Relaxed structures: In0.3125Ga0.6875As0.1875Sb0.8125/AlAs0.125Sb0.875 on GaSb(001)

Each layer is strained to the substrate's lattice, and an alloy is one quasirandom cell.

A superlattice of the two layers (Al24As8Ga15In9Sb40), relaxed in r2SCAN:
96
Lattice="8.6394 0 0 0 8.6394 0 0 0 36.8763" pbc="T T T"
In 4.27 0.091 0.714
In 4.349 4.251 0.744
In 0.054 0 0.808
Ga 8.605 4.329 0.833
As 6.553 4.379 2.243
Sb 2.09 4.295 2.425
Sb 6.455 8.569 2.386
Sb 2.186 0.032 2.573
Ga 6.477 6.345 3.776
In 6.514 2.283 3.862
Ga 2.177 6.431 3.981
Ga 2.137 2.217 4.057
Sb 4.395 6.415 5.422
Sb 8.576 6.43 5.402
Sb 4.297 2.206 5.548
Sb 0.03 2.19 5.62
Ga 4.356 8.598 6.949
Ga 8.612 8.559 6.977
Ga 4.433 4.351 7.065
Ga 8.526 4.386 7.084
Sb 2.174 4.433 8.437
As 6.465 4.358 8.513
Sb 2.169 8.515 8.466
Sb 6.479 8.629 8.531
Ga 6.494 2.29 9.916
In 2.128 2.188 10.039
Ga 6.407 6.381 9.998
Ga 2.249 6.433 10.092
As 4.349 6.418 11.417
Sb 4.448 2.2 11.543
Sb 8.623 6.364 11.507
Sb 8.493 2.31 11.632
In 4.347 8.493 13.027
In 8.612 8.613 13.117
In 4.413 4.451 13.187
Ga 8.525 4.392 13.263
Sb 2.077 4.35 14.758
As 6.552 4.47 14.771
Sb 6.456 8.507 14.806
Sb 2.18 8.623 14.789
In 6.478 2.256 16.235
Ga 2.168 2.177 16.264
Ga 6.515 6.398 16.343
Ga 2.128 6.472 16.321
Sb 4.302 6.462 17.825
Sb 0.097 2.141 17.877
Sb 4.228 2.166 17.879
Sb 0.021 6.479 17.917
Al 0.035 4.284 19.413
Al 4.287 4.328 19.377
Al 4.212 8.621 19.404
Al 0.117 0.017 19.476
As 2.194 0.012 20.901
Sb 6.456 0.024 20.87
Sb 6.461 4.282 20.893
Sb 2.18 4.309 20.96
Al 2.171 6.597 22.326
Al 2.264 2.048 22.398
Al 6.475 6.482 22.371
Al 6.363 2.142 22.475
Sb 0.011 2.134 23.868
As 4.297 2.132 23.882
Sb 0.014 6.497 23.88
Sb 4.311 6.491 23.89
Al 4.322 0.099 25.334
Al 4.305 4.206 25.312
Al 8.634 0.003 25.429
Al 0.012 4.309 25.4
Sb 2.184 0.011 26.912
Sb 6.453 0.014 26.918
Sb 2.184 4.301 26.916
Sb 6.455 4.3 26.922
Al 2.179 6.48 28.445
Al 6.473 2.137 28.49
Al 2.167 2.153 28.464
Al 6.459 6.498 28.469
Sb 0.015 2.132 30.001
Sb 4.304 2.126 30.026
Sb 0.015 6.507 30.009
Sb 4.302 6.518 30.029
Al 4.32 4.321 31.497
Al 8.635 4.302 31.505
Al 0.111 0.022 31.616
Al 4.213 0.006 31.642
Sb 2.166 4.301 33.018
Sb 6.468 4.298 33.043
As 2.152 0.036 33.086
Sb 6.492 0.023 33.069
Al 2.137 6.56 34.431
Al 2.233 2.105 34.553
Al 6.383 2.166 34.639
Al 6.504 6.474 34.555
As 4.289 2.166 35.965
Sb 4.28 6.492 35.96
Sb 0.007 2.251 36.073
Sb 0.042 6.401 36.06
